Relaxed point defects in Ti8GeSi7 (P-1)

Each is one defect in a periodic cell, named by the atoms that it adds and removes. Nearby atoms may have rearranged, and its site needn't be the most stable one. Unless it was free, the lattice is the bulk crystal's, which may come from another functional.

One interstitial S atom (Ge4SSi28Ti32), relaxed in r2SCAN with the lattice free:
65
Lattice="5.2522 -3.9888 -7.3231 -5.2549 3.9917 -7.3246 6.1032 7.9817 -0.0033" pbc="T T T"
Si 2.131 2.443 -13.71
Si 5.24 6.39 -13.743
Ti 3.615 1.228 -11.925
Si 0.879 1.555 -11.931
Ti 1.762 4.178 -11.855
Ti 6.643 5.226 -11.895
Si 3.91 5.586 -11.91
Ti 4.785 8.169 -11.91
Ti -0.551 2.683 -10.193
Ti 1.3 -0.212 -10.115
Si 5.469 1.248 -10.09
Si 2.226 2.351 -10.099
Ti 4.382 3.8 -10.076
Si 8.51 5.205 -10.098
Si 0.236 5.313 -10.143
Si 5.262 6.392 -10.091
Ti 2.51 6.736 -10.09
Si 3.244 9.19 -10.087
Ti 6.997 0.201 -8.267
Ti 3.64 1.238 -8.268
Si -2.488 2.696 -8.263
Si 5.906 2.758 -8.265
Ti 4.82 8.174 -8.269
Ti 1.39 9.259 -8.27
Ge 2.842 -1.208 -8.242
Si 0.938 1.465 -8.242
S -0.221 3.85 -8.237
Ti 2.008 4.13 -8.249
Ti 10.017 4.17 -8.244
Ti 6.672 5.205 -8.246
Ti -1.861 5.37 -8.248
Si 3.997 5.625 -8.247
Ge 0.666 6.841 -8.246
Ti -3.946 3.815 -6.453
Ti 4.667 -1.258 -6.366
Ti 1.306 -0.212 -6.365
Ge 5.46 1.199 -6.398
Si 2.232 2.352 -6.39
Ti 7.754 2.763 -6.421
Ti 4.385 3.805 -6.421
Si 8.506 5.203 -6.393
Si 5.266 6.392 -6.402
Ti 2.5 6.679 -6.401
Ti -0.924 7.786 -6.394
Ge 3.233 9.137 -6.407
Ti -0.544 2.688 -6.287
Si 0.228 5.307 -6.345
Si 2.813 -1.248 -4.577
Si 0.877 1.561 -4.554
Si -2.438 2.761 -4.568
Si 5.909 2.804 -4.595
Ti 1.742 4.187 -4.614
Ti 6.663 5.227 -4.577
Si 3.918 5.576 -4.582
Si 0.651 6.775 -4.557
Ti 4.81 8.159 -4.562
Ti 3.597 1.224 -4.54
Si 2.131 2.442 -2.78
Ti -0.577 2.781 -2.79
Ti 4.329 3.795 -2.77
Si 5.238 6.389 -2.751
Ti 2.496 6.744 -2.755
Ti 1.305 -0.182 -2.719
Si 0.777 1.629 -0.922
Si 3.903 5.582 -0.922

One interstitial Be atom (BeGe4Si28Ti32), relaxed in r2SCAN with the lattice free:
65
Lattice="5.2207 -3.9526 -7.3348 -5.2239 3.9537 -7.3356 6.0842 7.9301 -0.0021" pbc="T T T"
Si 2.163 2.401 -13.751
Si 5.225 6.344 -13.764
Si 0.9 1.537 -11.967
Ti 3.612 1.224 -11.935
Ti 1.753 4.14 -11.903
Ti 6.619 5.181 -11.914
Si 3.897 5.549 -11.932
Ti 4.771 8.126 -11.945
Ti -0.556 2.69 -10.315
Ti 1.266 -0.153 -10.085
Si 5.435 1.247 -10.092
Si 2.204 2.369 -10.126
Ti 4.363 3.784 -10.098
Si 0.218 5.137 -10.075
Si 8.462 5.188 -10.097
Si 5.235 6.358 -10.107
Ti 2.505 6.691 -10.099
Si 3.267 9.159 -10.105
Ge 2.826 -1.168 -8.254
Ti 6.976 0.192 -8.278
Ti 3.581 1.282 -8.278
Si 0.843 1.643 -8.254
Si -2.338 2.769 -8.28
Si 5.877 2.76 -8.276
Be -0.277 3.568 -8.255
Ti 1.919 4.149 -8.257
Ti 9.986 4.155 -8.256
Ti 6.635 5.194 -8.257
Ti -1.738 5.282 -8.26
Si 3.963 5.577 -8.258
Ge 0.672 6.75 -8.256
Ti 4.805 8.12 -8.282
Ti 1.431 9.199 -8.28
Ti -3.923 3.769 -6.46
Ti 4.655 -1.257 -6.389
Ti 1.271 -0.154 -6.42
Ge 5.425 1.197 -6.424
Si 2.209 2.37 -6.387
Ti 7.713 2.754 -6.43
Ti 4.367 3.788 -6.422
Si 0.213 5.134 -6.44
Si 8.458 5.187 -6.416
Si 5.239 6.359 -6.409
Ti 2.496 6.642 -6.411
Ti -0.886 7.72 -6.406
Ge 3.26 9.11 -6.417
Ti -0.55 2.696 -6.194
Si 2.765 -1.215 -4.623
Ti 3.596 1.222 -4.557
Si 5.88 2.743 -4.567
Ti 1.733 4.148 -4.593
Ti 6.637 5.182 -4.582
Si 3.904 5.54 -4.583
Si 0.653 6.679 -4.596
Ti 4.795 8.118 -4.552
Si 0.896 1.544 -4.543
Si -2.455 2.758 -4.536
Si 2.162 2.4 -2.763
Ti -0.558 2.745 -2.781
Ti 4.335 3.766 -2.769
Si 5.224 6.344 -2.753
Ti 2.487 6.699 -2.756
Ti 1.298 -0.189 -2.725
Si 0.822 1.6 -0.923
Si 3.902 5.541 -0.922
